Relaxed point defects in RbSbS3 (Pbcm)

Each is one defect in a periodic cell, named by the atoms that it adds and removes. Nearby atoms may have rearranged, and its site needn't be the most stable one. Unless it was free, the lattice is the bulk crystal's, which may come from another functional.

One Sb vacancy (Rb16S48Sb15, net moment 1 μB), relaxed in r2SCAN+rVV10:
79
Lattice="0 0 -13.8937 0 12.7582 20.8405 13.7533 0 -20.8405" pbc="T T T"
S 13.672 3.754 -27.134
Rb 12.043 0.59 -26.424
S 13.738 2.687 -23.643
S 10.16 3.583 -21.283
Sb 8.508 2.546 -19.892
S 8.473 0.244 -19.837
Rb 11.845 0.427 -19.487
Rb 5.022 0.471 -19.358
S 11.875 6.677 -19.415
S 10.107 2.778 -17.814
S 13.326 2.919 -16.392
Sb 8.507 3.876 -16.414
S 8.472 6.174 -16.367
Rb 11.925 6.109 -15.943
S 13.619 8.945 -15.583
S 6.918 2.713 -15.054
S 10.133 3.651 -14.358
S 8.545 0.264 -12.88
Sb 8.536 2.565 -12.949
Rb 8.365 6.902 -12.835
Rb 5.101 0.561 -12.503
S 11.93 6.793 -12.513
Sb 11.812 9.064 -12.286
S 13.642 10.395 -12.094
S 6.912 3.679 -11.591
S 1.866 1.862 -11.355
S 10.16 2.854 -10.894
S 10.2 9.431 -10.473
S 3.078 2.548 -9.842
Sb 8.534 3.862 -9.471
S 8.502 6.158 -9.403
Rb 11.94 5.942 -9.218
S 11.92 12.486 -8.974
Rb 5.018 5.825 -8.881
Sb 11.788 10.205 -8.786
S 13.572 8.81 -8.645
S 6.721 8.735 -8.49
S 6.928 2.708 -8.144
Sb 1.552 3.878 -8.114
S 10.167 9.777 -6.988
S 3.474 3.603 -6.658
Rb 8.335 6.851 -5.894
S 1.661 0.524 -5.379
S 4.988 6.722 -5.348
Sb 11.768 8.962 -5.344
S 13.564 10.352 -5.207
Sb 4.903 8.989 -5.089
S 6.695 10.38 -5.06
Sb 1.749 2.776 -4.725
S 6.905 3.709 -4.667
S 10.2 9.347 -3.493
S 3.29 9.336 -3.272
S 3.914 2.884 -3.112
Rb 8.345 12.3 -2.441
S 11.889 12.543 -2.081
Rb 4.967 5.87 -1.918
Sb 11.787 10.268 -1.882
S 1.627 5.863 -1.831
S 6.704 8.791 -1.605
Sb 4.912 10.175 -1.64
S 3.223 2.417 -1.245
Sb 1.124 3.762 -0.945
S 10.211 9.895 -0.029
S 3.344 9.843 0.218
Rb 1.463 7.039 1.471
S 5 6.637 1.564
Sb 4.927 8.908 1.84
S 6.758 10.236 1.904
S 0.247 3.174 2.538
S 3.348 9.232 3.683
Rb 8.389 12.338 4.525
Rb 1.497 12.14 4.632
S 1.645 6.04 4.98
S 5.06 12.384 4.973
Sb 4.943 10.133 5.318
S 3.323 9.887 7.148
Rb 1.527 6.897 8.422
S 4.991 12.443 11.975
Rb 1.503 12.272 12.199
